Relaxed crystal structures

ScMoO2 (C2/c), relaxed in r2SCAN+U+rVV10:
{"group": "C2/c", "cell": {"a": 12.745, "b": 3.175, "c": 5.532, "beta": 98.27}, "sites": [["Sc", "4c", 0.25, 0.25, 0], ["Mo", "4e", 0, 0.2035, 0.25], ["O", "8f", 0.1679, 0.2464, 0.3056]]}
